Relaxed structures from a DFT study of interstitial F in a stack of orthorhombic Hf0.5Zr0.5O2 between TiN(111) electrodes

They can include metastable forms and reference structures, such as a clean host or a free molecule. Learned potentials proposed many of the starting structures, and made any amorphous part.

A periodic cell (FHf36N60O144Ti80Zr36, net moment 1.1 μB), relaxed in r2SCAN:
357
Lattice="15.1531 0 0 0 10.5307 0 -2.4378 1.1262 24.9902" pbc="T T T"
Ti 11.796 0.082 -0.002
Ti 1.117 2.755 0.035
Ti 4.101 2.847 0.02
Ti 10.178 2.763 0.018
Ti 1.12 8.028 0.034
Ti 4.119 8.113 0.011
Ti 10.258 8.088 -0.002
Ti 2.689 0.174 0.075
Ti 2.68 5.433 0.067
N 7.202 1.086 1.046
N 10.238 6.296 0.998
N 1.134 1.023 1.135
N 10.272 1.019 1.087
N 13.275 1.049 1.091
N 4.176 1.083 1.12
N 2.62 3.676 1.134
N 5.666 3.722 1.071
N 8.712 3.696 1.06
N 11.743 3.662 1.064
N 14.76 3.667 1.092
N 1.135 6.292 1.132
N 4.166 6.344 1.116
N 7.193 6.347 1.062
N 13.259 6.295 1.069
N 2.624 8.944 1.139
N 8.713 8.941 1.065
N 11.764 8.915 1.095
N 14.775 8.937 1.118
N 5.675 8.983 1.09
Ti 10.237 4.581 2.245
Ti 8.709 7.189 2.223
Ti 2.644 1.947 2.332
Ti 8.706 1.931 2.264
Ti 11.759 1.928 2.272
Ti 14.766 1.917 2.314
Ti 5.677 1.954 2.265
Ti 13.265 4.535 2.268
Ti 1.137 4.555 2.317
Ti 4.163 4.576 2.317
Ti 7.203 4.556 2.255
Ti 2.641 7.209 2.332
Ti 5.68 7.225 2.259
Ti 11.753 7.19 2.264
Ti 14.765 7.174 2.316
Ti 1.124 9.826 2.324
Ti 4.176 9.841 2.317
Ti 7.203 9.83 2.261
Ti 10.235 9.834 2.3
Ti 13.268 9.798 2.291
N 5.685 0.199 3.511
N 8.726 0.179 3.503
N 11.751 0.164 3.53
N 4.16 2.81 3.549
N 7.204 2.816 3.495
N 10.237 2.804 3.507
N 13.255 2.802 3.534
N 8.726 5.443 3.486
N 11.746 5.431 3.505
N 14.766 5.435 3.546
N 5.684 5.457 3.506
N 4.163 8.072 3.544
N 7.21 8.079 3.495
N 10.237 8.06 3.506
N 13.251 8.062 3.543
N 2.643 0.173 3.564
N 14.766 0.172 3.558
N 1.127 2.804 3.565
N 2.646 5.435 3.562
N 1.125 8.07 3.565
Ti 7.215 1.032 4.711
Ti 8.729 3.685 4.715
Ti 7.205 6.315 4.702
Ti 10.217 6.337 4.739
Ti 8.722 8.948 4.721
Ti 1.139 1.043 4.829
Ti 13.23 1.021 4.787
Ti 4.159 1.05 4.787
Ti 10.233 1.064 4.759
Ti -0.39 3.691 4.767
Ti 2.655 3.697 4.818
Ti 5.675 3.675 4.752
Ti 11.735 3.688 4.773
Ti 1.158 6.313 4.815
Ti 4.163 6.309 4.79
Ti 13.226 6.292 4.773
Ti 11.739 8.948 4.795
Ti -0.389 8.952 4.787
Ti 2.663 8.956 4.811
Ti 5.688 8.956 4.753
N 5.725 1.945 5.934
N 8.721 1.925 5.928
N 10.24 4.549 5.933
N 7.217 4.58 5.872
N 5.697 7.206 5.929
N 8.714 7.184 5.928
N 10.219 9.806 5.941
N 7.207 9.868 5.907
N -0.401 1.923 5.987
N 2.668 1.899 6.005
N 11.741 1.95 5.957
N 4.187 4.54 5.984
N 1.143 4.566 5.98
N 13.224 4.589 5.993
N -0.409 7.197 5.979
N 2.663 7.167 5.988
N 11.731 7.193 5.958
N 1.12 9.833 5.994
N 4.187 9.817 5.955
N 13.197 9.852 6
Ti 7.242 2.868 7.013
Ti 5.754 5.426 7.003
Ti 8.71 5.403 7.044
Ti 7.216 8.119 6.99
Ti 5.674 10.739 7.024
Ti 8.717 10.699 7.047
Ti 1.125 2.828 7.128
Ti 4.235 2.789 7.146
Ti 10.238 2.775 7.115
Ti 13.299 2.834 7.063
Ti -0.377 5.44 7.065
Ti 11.687 5.479 7.08
Ti 10.228 8.04 7.107
Ti 1.112 8.091 7.126
Ti 4.222 8.097 7.11
Ti 13.265 8.123 7.099
Ti -0.469 10.687 7.112
Ti 11.645 10.773 7.113
Ti 2.691 5.379 7.168
Ti 2.703 10.622 7.169
O 5.837 9.013 8.136
O 5.861 3.687 8.195
O 7.183 6.354 8.157
O 1.238 1.116 8.331
O 1.204 6.407 8.335
O -0.561 3.581 8.406
O 8.71 3.615 8.439
O -0.531 8.825 8.392
O 4.246 0.937 8.485
O 9.933 1.033 8.499
O 9.954 6.272 8.526
O 8.722 8.817 8.461
F 12.397 5.067 8.928
Zr 2.668 2.292 9.547
Zr 0.742 4.75 9.564
Zr 2.618 7.57 9.569
Zr 10.464 9.763 9.563
Zr 0.724 10.005 9.569
Zr 8.076 1.849 9.722
Zr 10.385 4.459 9.653
Zr 13.102 1.693 9.833
Zr 4.916 4.443 9.835
Zr 8.081 7.123 9.788
Zr 4.828 9.671 9.78
Zr 13.042 6.996 9.87
O 6.648 0.598 10.613
O 6.636 3.173 10.732
O 11.714 3.179 10.702
O 6.624 5.849 10.697
O 6.596 8.45 10.708
O 11.677 8.454 10.727
O 11.694 0.551 10.837
O 1.771 0.743 11.003
O 1.351 3.286 10.972
O 11.637 5.832 10.96
O 1.75 6.002 11.027
O 1.303 8.571 11.02
O 9.156 0.518 11.091
O 9.202 3.159 11.094
O -0.841 5.537 11.052
O 9.124 5.774 11.079
O -0.822 10.792 11.077
O 3.995 2.917 11.16
O 9.143 8.376 11.202
O 3.936 8.172 11.254
O 13.977 8.041 11.438
O 14.003 2.785 11.454
O 4.373 10.706 11.595
O 4.372 5.431 11.651
Hf 7.72 9.753 11.943
Hf 5.515 1.806 12.003
Hf 7.714 4.48 11.977
Hf 5.488 7.09 12.023
Hf 10.561 1.837 12.056
Hf 12.884 4.41 12.066
Hf 10.534 7.12 12.125
Hf 12.88 9.672 12.056
Hf 0.462 1.798 12.2
Hf 2.687 4.453 12.163
Hf 0.45 7.068 12.212
Hf 2.689 9.715 12.156
O 6.876 0.673 13.243
O 11.877 0.615 13.321
O 6.436 3.303 13.266
O 11.501 3.256 13.298
O 6.872 5.937 13.272
O 11.501 8.527 13.316
O 6.436 8.58 13.258
O 11.885 5.878 13.391
O 1.411 3.173 13.467
O 1.753 5.805 13.494
O 1.41 8.436 13.487
O 1.75 11.073 13.487
O 8.84 3.988 13.734
O 9.504 1.363 13.795
O 9.492 6.613 13.833
O 8.827 9.265 13.761
O -0.626 1.276 13.92
O 4.513 1.412 13.906
O -1.269 3.967 13.878
O 3.752 3.958 13.935
O -0.627 6.542 13.924
O 4.519 6.686 13.943
O -1.268 9.227 13.865
O 3.751 9.236 13.946
Zr 7.817 2.245 14.569
Zr 12.881 2.201 14.632
Zr 10.487 4.831 14.624
Zr 5.433 4.871 14.566
Zr 7.798 7.519 14.573
Zr 12.878 7.463 14.648
Zr 5.432 10.139 14.558
Zr 10.479 10.11 14.607
Zr 2.816 2.171 14.724
Zr 2.812 7.444 14.733
Zr 0.383 10.061 14.75
Zr 0.383 4.798 14.757
O 6.468 3.492 15.848
O 6.847 0.848 15.855
O 11.859 0.851 15.904
O 11.511 3.479 15.889
O 6.851 6.11 15.865
O 11.861 6.116 15.929
O 11.502 8.749 15.888
O 6.456 8.757 15.851
O 1.75 0.857 16.009
O 1.414 3.479 16.03
O 1.75 6.124 16.016
O 1.409 8.748 16.04
O 8.867 2.827 16.336
O 8.852 8.088 16.348
O -1.245 2.802 16.418
O 4.427 5.429 16.371
O 9.48 5.431 16.399
O -1.247 8.066 16.425
O 4.426 10.7 16.365
O 9.471 10.709 16.383
O 3.81 2.809 16.453
O -0.639 5.44 16.491
O 3.804 8.078 16.463
O -0.642 10.704 16.487
Hf 5.487 1.894 17.106
Hf 10.498 1.901 17.148
Hf 7.809 4.522 17.137
Hf 5.482 7.159 17.104
Hf 10.495 7.171 17.145
Hf 7.804 9.795 17.132
Hf 2.788 4.538 17.22
Hf 12.847 4.524 17.179
Hf 2.79 9.806 17.22
Hf 12.843 9.788 17.177
Hf 0.404 1.893 17.26
Hf 0.406 7.161 17.27
O 6.486 3.234 18.404
O 11.49 3.266 18.445
O 6.814 5.879 18.434
O 6.471 8.507 18.42
O 11.489 8.525 18.443
O 6.811 11.146 18.444
O 1.731 5.817 18.523
O 11.843 5.896 18.461
O 1.731 11.087 18.517
O 11.835 11.158 18.457
O 1.423 3.19 18.586
O 1.427 8.457 18.592
O 4.425 1.35 18.793
O 4.422 6.619 18.783
O 9.457 1.386 18.887
O -1.277 3.984 18.919
O 3.812 3.963 18.922
O 8.82 3.994 18.927
O 9.457 6.635 18.88
O 3.809 9.237 18.932
O -1.279 9.251 18.919
O 8.82 9.267 18.891
O -0.638 1.348 19.005
O -0.635 6.615 19.012
Zr 7.816 2.226 19.744
Zr 12.853 2.245 19.724
Zr 5.435 4.869 19.671
Zr 10.463 4.89 19.705
Zr 7.816 7.479 19.707
Zr 12.847 7.511 19.726
Zr 5.424 10.148 19.691
Zr 10.453 10.146 19.712
Zr 2.862 2.165 19.775
Zr 0.368 4.812 19.793
Zr 2.874 7.431 19.779
Zr 0.369 10.078 19.786
O 1.683 0.952 21.037
O 6.418 3.548 20.995
O 11.401 3.544 21.067
O 4.185 5.777 21.116
O 6.753 6.149 21.102
O 1.69 6.215 21.052
O 11.866 6.175 21.068
O 6.411 8.788 21.062
O 11.426 8.818 21.064
O 4.17 11.042 21.137
O 6.725 11.428 21.107
O 11.888 11.445 21.083
O 1.399 3.591 21.236
O 1.389 8.853 21.234
O 8.905 8.202 21.333
O -1.272 2.975 21.407
O 3.859 3.09 21.419
O 9.389 5.617 21.39
O -1.266 8.238 21.409
O 3.852 8.339 21.428
O 9.407 10.909 21.371
O 8.832 2.924 21.475
O -0.73 5.521 21.486
O -0.718 10.787 21.487
Hf 7.878 9.802 22.123
Hf 0.267 1.937 22.175
Hf 5.322 2.006 22.224
Hf 7.858 4.612 22.174
Hf 2.837 4.733 22.226
Hf 0.26 7.19 22.186
Hf 5.336 7.231 22.219
Hf 2.817 9.965 22.213
Hf 10.474 2.009 22.264
Hf 12.78 4.642 22.28
Hf 10.452 7.257 22.274
Hf 12.797 9.895 22.265
O 12.22 3.04 23.626
O 4.636 5.686 23.61
O 11.09 5.653 23.59
O 12.245 8.312 23.629
O 11 10.942 23.616
O 4.772 11.062 23.647
O 6.377 3.06 23.651
O 1.651 5.752 23.668
O 1.649 11.032 23.656
O 0.228 3.059 23.848
O 0.238 8.334 23.849
O 7.796 11.002 23.77
Ti 10.803 3.925 24.917
Ti 4.752 4.015 24.911
Ti 9.336 6.506 24.916
Ti 6.219 6.578 24.925
Ti 12.366 6.572 24.946
Ti 10.863 9.201 24.934
Ti 4.709 9.287 24.911
Ti 3.237 1.305 24.977
Ti 6.335 1.278 24.987
Ti 12.349 1.298 24.959
Ti 3.253 6.598 24.96

A periodic cell (FHf36N60O144Ti80Zr36, net moment 1 μB), relaxed in r2SCAN:
357
Lattice="15.1531 0 0 0 10.5307 0 -2.4378 1.1262 24.9902" pbc="T T T"
Ti 8.812 0.136 0.001
Ti 1.166 2.747 0.031
Ti 10.217 2.744 0.018
Ti 4.147 2.83 0.03
Ti 1.169 8.018 0.032
Ti 4.162 8.097 0.026
Ti 2.739 0.159 0.076
Ti 2.733 5.42 0.069
N 10.283 6.281 0.997
N 1.184 1.012 1.131
N 10.318 1.002 1.084
N 13.323 1.033 1.085
N 4.223 1.064 1.127
N 7.247 1.07 1.055
N 11.788 3.644 1.057
N 2.669 3.663 1.139
N 5.712 3.705 1.079
N 8.753 3.68 1.063
N 14.81 3.653 1.087
N 1.187 6.28 1.131
N 4.215 6.327 1.126
N 7.239 6.33 1.072
N 13.307 6.28 1.063
N 2.676 8.93 1.147
N 8.758 8.924 1.069
N 11.81 8.898 1.091
N 14.824 8.925 1.115
N 5.722 8.964 1.099
Ti 10.281 4.562 2.235
Ti 8.758 7.173 2.23
Ti 2.691 1.932 2.336
Ti 5.723 1.935 2.276
Ti 8.747 1.916 2.269
Ti 11.808 1.912 2.262
Ti 14.816 1.896 2.31
Ti 1.186 4.539 2.317
Ti 7.248 4.539 2.262
Ti 13.316 4.518 2.26
Ti 4.208 4.562 2.327
Ti 2.69 7.193 2.342
Ti 5.727 7.207 2.273
Ti 11.798 7.173 2.255
Ti 14.816 7.154 2.311
Ti 1.177 9.809 2.323
Ti 4.226 9.825 2.331
Ti 7.251 9.808 2.272
Ti 10.278 9.816 2.296
Ti 13.316 9.782 2.287
N 5.732 0.177 3.526
N 8.768 0.161 3.509
N 7.245 2.797 3.498
N 10.282 2.785 3.497
N 13.31 2.781 3.523
N -0.33 5.414 3.539
N 5.728 5.439 3.518
N 8.77 5.425 3.482
N 11.798 5.409 3.487
N 10.281 8.046 3.498
N 13.302 8.046 3.529
N 7.256 8.063 3.508
N 11.803 10.678 3.517
N 1.179 2.787 3.565
N 4.207 2.792 3.56
N 2.696 5.42 3.574
N 1.178 8.052 3.568
N 4.214 8.055 3.562
N -0.334 10.686 3.553
N 2.692 10.684 3.57
Ti 7.256 1.014 4.717
Ti 10.305 1.042 4.732
Ti 8.774 3.667 4.71
Ti 11.79 3.661 4.745
Ti 7.256 6.301 4.711
Ti 10.282 6.307 4.723
Ti 13.292 6.274 4.745
Ti 8.771 8.936 4.744
Ti 1.19 1.024 4.83
Ti 4.197 1.032 4.797
Ti 13.283 1.005 4.785
Ti -0.341 3.669 4.763
Ti 2.709 3.681 4.826
Ti 5.724 3.658 4.763
Ti 1.208 6.292 4.826
Ti 4.216 6.291 4.816
Ti -0.338 8.937 4.775
Ti 2.712 8.938 4.829
Ti 5.745 8.936 4.779
Ti 11.782 8.924 4.776
N 5.768 1.925 5.949
N 8.775 1.918 5.911
N 11.803 1.922 5.944
N 10.29 4.506 5.918
N 7.263 4.561 5.873
N 8.79 7.162 5.923
N 11.798 7.171 5.93
N 10.252 9.807 5.926
N -0.356 1.905 5.982
N 2.708 1.88 6.016
N 4.232 4.525 6.004
N 1.182 4.552 5.993
N 13.276 4.556 5.95
N 2.705 7.146 6.012
N -0.358 7.17 5.964
N 5.749 7.184 5.96
N 1.164 9.812 5.996
N 4.233 9.796 5.977
N 7.269 9.843 5.958
N 13.245 9.831 5.985
Ti 7.288 2.864 7.034
Ti 5.816 5.391 7.024
Ti 8.776 5.378 7.016
Ti 11.753 5.452 7.028
Ti 7.27 8.045 7.007
Ti 5.707 10.709 7.03
Ti 8.784 10.782 7.043
Ti 10.318 2.722 7.098
Ti 1.157 2.811 7.128
Ti 13.337 2.847 7.075
Ti -0.39 5.406 7.083
Ti 10.316 8.002 7.085
Ti 1.136 8.071 7.131
Ti 4.265 8.07 7.141
Ti 13.32 8.099 7.057
Ti -0.421 10.67 7.103
Ti 11.685 10.739 7.093
Ti 4.27 2.774 7.157
Ti 2.721 5.352 7.201
Ti 2.733 10.596 7.189
O 5.894 3.67 8.234
O 7.298 6.287 8.196
O 5.914 9.001 8.194
O 1.256 1.107 8.327
O 10.295 6.074 8.316
O 1.189 6.396 8.349
O 10.209 1.104 8.429
O -0.494 3.523 8.399
O 8.768 3.62 8.408
O -0.542 8.772 8.407
O 4.269 0.937 8.499
O 9.019 8.29 8.597
F 8.171 10.425 9.018
Zr 2.67 2.282 9.549
Zr 10.403 4.439 9.584
Zr 0.726 4.75 9.574
Zr 2.595 7.576 9.583
Zr 10.288 9.787 9.572
Zr 0.685 10.019 9.569
Zr 13.057 1.706 9.833
Zr 7.981 1.905 9.769
Zr 4.894 4.485 9.837
Zr 13 7.035 9.81
Zr 4.794 9.694 9.786
Zr 7.885 7.216 9.922
O 6.573 0.682 10.744
O 11.675 3.165 10.709
O 11.569 8.441 10.672
O 11.651 0.543 10.818
O 6.589 3.224 10.769
O 11.644 5.801 10.814
O 6.518 5.86 10.766
O 6.495 8.516 10.801
O 1.72 0.752 11.005
O 1.345 3.288 10.968
O -0.87 5.58 11.027
O 9.081 5.83 11.011
O 1.706 6.015 11.039
O 1.252 8.579 11.016
O 9.15 3.189 11.107
O -0.874 10.817 11.088
O 9.125 0.577 11.196
O 3.966 2.958 11.155
O 3.868 8.195 11.291
O 9.045 8.423 11.309
O 13.996 2.83 11.389
O 13.905 8.068 11.427
O 4.296 10.742 11.601
O 4.294 5.462 11.666
Hf 12.859 4.425 12.023
Hf 7.687 4.51 11.998
Hf 12.805 9.686 12.032
Hf 7.663 9.823 12.029
Hf 5.439 1.843 12.061
Hf 10.522 1.856 12.066
Hf 5.39 7.113 12.101
Hf 10.505 7.112 12.053
Hf 0.418 1.814 12.19
Hf 2.637 4.472 12.181
Hf 0.389 7.089 12.2
Hf 2.635 9.732 12.164
O 11.838 0.648 13.31
O 6.816 0.708 13.326
O 6.402 3.334 13.295
O 11.465 3.301 13.289
O 11.838 5.913 13.299
O 6.825 5.96 13.306
O 6.385 8.602 13.318
O 11.43 8.555 13.28
O 1.358 3.194 13.468
O 1.698 5.83 13.502
O 1.344 8.461 13.489
O 1.698 11.098 13.493
O 9.482 1.409 13.846
O -1.308 3.988 13.843
O 8.799 4.015 13.751
O 9.454 6.643 13.793
O 8.751 9.322 13.846
O -0.675 1.303 13.912
O 4.452 1.422 13.943
O 3.71 3.972 13.945
O -0.684 6.562 13.917
O -1.333 9.258 13.855
O 4.46 6.696 13.982
O 3.698 9.253 13.961
Zr 12.831 2.226 14.622
Zr 7.776 2.264 14.603
Zr 5.394 4.881 14.596
Zr 10.458 4.863 14.594
Zr 7.77 7.532 14.595
Zr 12.822 7.498 14.614
Zr 5.379 10.147 14.61
Zr 10.438 10.14 14.612
Zr 2.754 2.192 14.737
Zr 2.741 7.471 14.745
Zr 0.325 10.081 14.744
Zr 0.33 4.815 14.754
O 6.803 0.868 15.899
O 11.821 0.867 15.898
O 6.427 3.511 15.873
O 11.461 3.497 15.879
O 6.805 6.128 15.887
O 11.819 6.13 15.883
O 6.411 8.77 15.889
O 11.454 8.761 15.876
O 1.702 0.869 16.016
O 1.367 3.497 16.03
O 1.702 6.139 16.023
O 1.357 8.764 16.038
O -1.285 2.821 16.4
O 8.817 2.839 16.371
O 4.389 5.434 16.401
O 9.44 5.447 16.378
O -1.295 8.081 16.403
O 8.808 8.093 16.377
O 4.383 10.707 16.407
O 9.44 10.718 16.409
O 3.761 2.816 16.469
O -0.687 5.456 16.486
O 3.752 8.086 16.475
O -0.69 10.722 16.483
Hf 5.44 1.91 17.136
Hf 5.436 7.175 17.123
Hf 10.459 7.177 17.137
Hf 10.457 1.912 17.152
Hf 2.743 4.549 17.23
Hf 7.777 4.543 17.152
Hf 12.802 4.535 17.166
Hf 2.737 9.812 17.234
Hf 7.767 9.809 17.154
Hf 12.798 9.799 17.166
Hf 0.357 1.908 17.259
Hf 0.351 7.176 17.267
O 6.446 3.249 18.421
O 11.451 3.282 18.442
O 6.775 5.892 18.45
O 11.805 5.911 18.436
O 6.428 8.518 18.443
O 11.447 8.54 18.438
O 11.803 11.173 18.448
O 1.687 5.83 18.529
O 1.688 11.101 18.523
O 6.773 11.156 18.472
O 1.381 3.201 18.583
O 1.384 8.468 18.584
O 4.392 1.364 18.829
O 4.385 6.631 18.808
O 9.428 1.397 18.903
O -1.315 3.993 18.903
O 3.765 3.976 18.936
O 8.782 4.007 18.94
O 9.424 6.639 18.879
O -1.316 9.259 18.901
O 3.761 9.251 18.948
O 8.779 9.278 18.914
O -0.677 1.357 19.004
O -0.678 6.624 19.01
Zr 12.814 2.256 19.717
Zr 5.4 4.873 19.683
Zr 10.434 4.898 19.703
Zr 7.779 7.483 19.714
Zr 12.807 7.526 19.72
Zr 5.387 10.149 19.711
Zr 10.425 10.156 19.712
Zr 2.811 2.177 19.782
Zr 7.777 2.232 19.753
Zr 0.325 4.818 19.791
Zr 2.823 7.438 19.782
Zr 0.324 10.083 19.785
O 1.648 0.948 21.048
O 6.384 3.549 21.004
O 11.836 6.176 21.047
O 11.372 3.545 21.072
O 4.158 5.763 21.142
O 6.727 6.148 21.112
O 1.654 6.213 21.061
O 6.378 8.787 21.076
O 11.397 8.82 21.07
O 6.704 11.428 21.125
O 11.86 11.45 21.066
O 1.373 3.588 21.22
O 1.361 8.847 21.216
O 4.149 11.026 21.175
O 8.872 8.193 21.341
O -1.291 2.983 21.391
O 3.828 3.071 21.423
O 9.365 5.609 21.397
O -1.289 8.247 21.393
O 3.82 8.321 21.429
O 9.392 10.9 21.383
O 8.802 2.917 21.483
O -0.764 5.522 21.483
O -0.754 10.785 21.486
Hf 7.855 9.798 22.128
Hf 0.226 1.937 22.171
Hf 5.3 2.008 22.243
Hf 7.832 4.605 22.183
Hf 2.807 4.712 22.219
Hf 0.219 7.195 22.179
Hf 5.309 7.229 22.23
Hf 2.784 9.946 22.208
Hf 10.449 2.001 22.257
Hf 12.75 4.647 22.286
Hf 10.421 7.246 22.266
Hf 12.76 9.906 22.278
O 12.26 3.036 23.627
O 6.41 3.051 23.649
O 11.12 5.647 23.58
O 4.696 5.682 23.627
O 12.292 8.308 23.636
O 11.047 10.925 23.599
O 1.691 5.732 23.687
O 1.69 11.009 23.676
O 4.829 11.052 23.669
O 0.28 3.049 23.846
O 0.291 8.323 23.848
O 7.839 10.991 23.778
Ti 12.403 1.289 24.948
Ti 10.849 3.906 24.918
Ti 4.796 4.003 24.911
Ti 9.382 6.49 24.918
Ti 6.261 6.561 24.933
Ti 12.419 6.564 24.937
Ti 10.913 9.182 24.936
Ti 4.755 9.273 24.916
Ti 9.407 1.19 24.985
Ti 3.285 1.287 24.987
Ti 3.3 6.584 24.97
Ti 7.866 9.199 24.987
